Relaxed structures: Im-3m Li(110) on Pm-3n W(110)

4 cells of Li(110) on 1 of W(110), with [1-10] along [001]; the film is strained by +2.5% and +2.5% in the plane and −1.9% along its normal. The learned potential PET-MAD placed the film on the substrate, for up to three pairs of terminations. DFT then relaxed up to 6 Å on each side of the interface, with the rest of the substrate held and the rest of the film rigid, and the same atoms of each slab alone.

The interface (Li20W32), relaxed in r2SCAN+rVV10:
52
Lattice="5.037 0 0 0 7.1235 0 0 0 38.4" pbc="T T F"
W 0.009 6.944 7.299
W 2.532 6.503 7.978
W 0.01 4.253 8.162
W 1.265 1.752 8.997
W 3.783 1.754 8.997
W 2.521 4.447 9.579
W 0.005 6.198 9.703
W 2.521 7.099 10.648
W 0.002 3.551 10.676
W 5.035 0.864 11.54
W 2.517 2.703 11.52
W 1.261 5.332 12.387
W 3.777 5.334 12.389
W 2.519 0.89 13.293
W 0 2.671 13.293
W 0 0 14.184
W 2.519 3.562 14.184
W 0 4.452 15.074
W 2.519 6.233 15.074
W 1.256 1.773 15.983
W 3.779 1.774 15.985
W 2.519 4.444 16.852
W 0.001 6.253 16.874
W 0 3.574 17.738
W 2.518 7.115 17.734
W 2.52 2.647 18.646
W 5.036 0.895 18.721
W 1.274 5.328 19.47
W 3.768 5.326 19.474
W 2.53 0.828 20.369
W 0.002 2.869 20.385
W 2.517 3.252 21.253
Li 0.013 0.19 21.418
Li 0.036 4.868 22.084
Li 2.521 5.827 22.069
Li 4.934 2.352 23.119
Li 2.845 1.12 23.391
Li 1.77 3.662 24.163
Li 0.875 6.848 24.311
Li 3.825 5.147 24.391
Li 1.257 1.619 26.594
Li 3.775 3.4 26.594
Li 1.257 5.181 26.594
Li 3.775 6.962 26.594
Li 3.773 1.621 28.978
Li 1.254 3.401 28.978
Li 3.773 5.182 28.978
Li 1.254 6.963 28.978
Li 1.246 1.622 31.313
Li 3.765 3.403 31.313
Li 1.246 5.184 31.313
Li 3.765 6.965 31.313

The strained slab of Im-3m Li(110) alone (Li20), relaxed in r2SCAN+rVV10:
20
Lattice="5.037 0 0 0 7.1235 0 0 0 23.04" pbc="T T F"
Li 1.238 1.677 6.804
Li 3.757 3.458 6.804
Li 1.238 5.239 6.804
Li 3.757 7.019 6.804
Li 3.765 1.675 9.137
Li 1.246 3.456 9.137
Li 3.765 5.237 9.137
Li 1.246 7.018 9.137
Li 1.25 1.673 11.517
Li 3.768 3.454 11.517
Li 1.25 5.235 11.517
Li 3.768 7.016 11.517
Li 3.766 1.675 13.901
Li 1.247 3.455 13.901
Li 3.766 5.236 13.901
Li 1.247 7.017 13.901
Li 1.24 1.676 16.236
Li 3.758 3.457 16.236
Li 1.24 5.238 16.236
Li 3.758 7.019 16.236

The interface (Li20W32), relaxed in r2SCAN+rVV10:
52
Lattice="5.037 0 0 0 7.1235 0 0 0 38.4" pbc="T T F"
W 1.268 1.779 7.293
W 3.787 1.777 7.293
W 2.517 4.515 7.98
W 0.004 6.162 7.981
W 0 3.604 8.766
W 2.523 7.077 8.764
W 0 0.848 9.752
W 2.519 2.713 9.753
W 1.259 5.341 10.623
W 3.778 5.343 10.626
W 2.518 0.884 11.502
W 5.037 2.677 11.502
W 0 0 12.4
W 2.519 3.562 12.4
W 0 4.452 13.29
W 2.519 6.233 13.29
W 1.259 1.781 14.181
W 3.778 1.781 14.181
W 2.519 4.452 15.071
W 0 6.233 15.071
W 2.517 0.011 15.965
W 5.036 3.55 15.966
W 5.034 0.897 16.881
W 2.515 2.665 16.881
W 1.255 5.343 17.712
W 3.774 5.342 17.711
W 2.516 0.872 18.678
W 5.034 2.689 18.678
W 2.523 3.594 19.532
W 0.006 7.091 19.532
W 0.018 4.614 20.35
W 2.539 6.07 20.35
Li 3.72 1.722 21.286
Li 1.201 1.84 21.286
Li 2.562 4.229 22.216
Li 0.044 6.456 22.216
Li 0.074 4.133 23.58
Li 2.592 6.553 23.579
Li 0.111 1.129 24.121
Li 2.629 2.433 24.121
Li 2.666 0.891 26.372
Li 0.148 2.672 26.372
Li 2.666 4.453 26.372
Li 0.148 6.234 26.372
Li 0.146 0.893 28.756
Li 2.664 2.674 28.756
Li 0.146 4.454 28.756
Li 2.664 6.235 28.756
Li 2.656 0.894 31.091
Li 0.138 2.675 31.091
Li 2.656 4.456 31.091
Li 0.138 6.237 31.091
